Relaxed structures: CuZn(110) on NbC(001) (rock salt structure)

The metal film is strained to fit the substrate, and the learned potential PET-MAD placed it. DFT then relaxed the substrate's upper half and the film's two nearest planes, with the rest of the film rigid.

The strained film alone (20 Cu and 20 Zn atoms), relaxed in r2SCAN+rVV10:
40
Lattice="3.1645 6.3291 0 -6.3291 6.3291 0 0 0 26.346" pbc="T T F"
Zn -0.995 1.988 14.522
Zn 1.548 3.257 14.523
Zn -2.894 5.78 14.529
Zn -0.353 7.049 14.53
Zn -2.257 10.85 14.529
Cu -3.205 3.253 14.687
Cu -0.68 4.521 14.673
Cu 1.861 5.783 14.677
Cu -5.106 7.056 14.684
Cu -2.575 8.312 14.698
Cu 0.355 2.468 16.674
Zn -1.864 3.744 16.712
Cu -4.077 5 16.683
Zn 0.665 5.012 16.711
Cu -1.548 6.265 16.677
Zn -3.763 7.545 16.705
Cu 0.988 7.533 16.679
Zn -1.231 8.807 16.716
Cu -3.441 10.064 16.677
Zn -3.134 12.606 16.717
Zn -1.064 2.134 18.768
Cu -3.279 3.4 18.768
Zn 1.468 3.4 18.768
Cu -0.748 4.666 18.768
Zn -2.963 5.932 18.768
Cu 1.784 5.932 18.768
Cu -5.178 7.198 18.768
Zn -0.431 7.198 18.768
Cu -2.646 8.463 18.768
Zn -2.33 10.995 18.768
Zn -0.115 0.236 20.823
Cu 0.202 2.767 20.824
Zn -2.013 4.033 20.823
Cu -4.229 5.299 20.824
Zn 0.518 5.299 20.823
Cu -1.697 6.565 20.824
Zn -3.912 7.831 20.823
Cu 0.835 7.831 20.824
Zn -1.38 9.096 20.823
Cu -3.596 10.362 20.824

The substrate's slab alone (24 C and 24 Nb atoms), relaxed in r2SCAN+rVV10:
48
Lattice="3.1645 6.3291 0 -6.3291 6.3291 0 0 0 26.346" pbc="T T F"
C -0.001 3.163 5.5
C -3.165 6.328 5.5
C -0.001 6.328 5.5
C 3.164 6.328 5.5
C -3.165 9.492 5.5
C -0.001 9.492 5.5
Nb -1.583 1.582 5.676
Nb -4.747 4.746 5.676
Nb -1.583 4.746 5.676
Nb 1.582 4.746 5.676
Nb -4.747 7.911 5.676
Nb -1.583 7.911 5.676
Nb 0 0 7.774
C -1.582 1.582 7.774
Nb -3.165 3.164 7.774
Nb 0 3.164 7.774
C -4.747 4.747 7.774
C -1.582 4.747 7.774
C 1.582 4.747 7.774
Nb -3.165 6.329 7.774
Nb 0 6.329 7.774
C -4.747 7.911 7.774
C -1.582 7.911 7.774
Nb -3.165 9.494 7.774
Nb -1.583 4.745 9.935
Nb 1.581 4.745 9.935
Nb -4.748 7.91 9.935
Nb -1.583 7.91 9.935
Nb 1.581 7.91 9.935
Nb -1.583 11.075 9.935
C -0.001 3.163 10.056
C -3.166 6.328 10.056
C -0.001 6.328 10.056
C 3.164 6.328 10.056
C -3.166 9.492 10.056
C -0.001 9.492 10.056
Nb -0.001 3.163 12.104
Nb -3.166 6.328 12.104
Nb -0.001 6.328 12.104
Nb 3.163 6.328 12.104
Nb -3.166 9.492 12.104
Nb -0.001 9.492 12.104
C -1.583 4.745 12.274
C 1.581 4.745 12.274
C -4.748 7.91 12.274
C -1.583 7.91 12.274
C 1.581 7.91 12.274
C -1.583 11.075 12.274

The strained film alone (20 Cu and 20 Zn atoms), relaxed in r2SCAN+rVV10:
40
Lattice="3.1645 6.3291 0 -6.3291 6.3291 0 0 0 26.346" pbc="T T F"
Zn -1.114 2.126 14.325
Zn 1.417 3.391 14.325
Zn -3.013 5.923 14.325
Zn -0.481 7.189 14.325
Zn -2.38 10.986 14.325
Cu -3.33 3.391 14.491
Cu -0.798 4.657 14.491
Cu 1.733 5.923 14.491
Cu -5.228 7.189 14.491
Cu -2.697 8.455 14.491
Zn -0.166 0.229 16.522
Cu 0.15 2.761 16.481
Zn -2.065 4.027 16.522
Cu -4.28 5.293 16.481
Zn 0.467 5.293 16.522
Cu -1.748 6.559 16.481
Zn -3.964 7.824 16.522
Cu 0.783 7.824 16.481
Zn -1.432 9.09 16.522
Cu -3.647 10.356 16.481
Zn -1.115 2.127 18.58
Cu -3.33 3.393 18.58
Zn 1.417 3.393 18.58
Cu -0.799 4.659 18.58
Zn -3.014 5.925 18.58
Cu 1.733 5.925 18.58
Cu -5.229 7.191 18.58
Zn -0.482 7.191 18.58
Cu -2.697 8.457 18.58
Zn -2.381 10.988 18.58
Zn -0.166 0.229 20.635
Cu 0.151 2.76 20.636
Zn -2.064 4.026 20.635
Cu -4.28 5.292 20.636
Zn 0.467 5.292 20.635
Cu -1.748 6.558 20.636
Zn -3.963 7.824 20.635
Cu 0.784 7.824 20.636
Zn -1.431 9.089 20.635
Cu -3.647 10.355 20.636
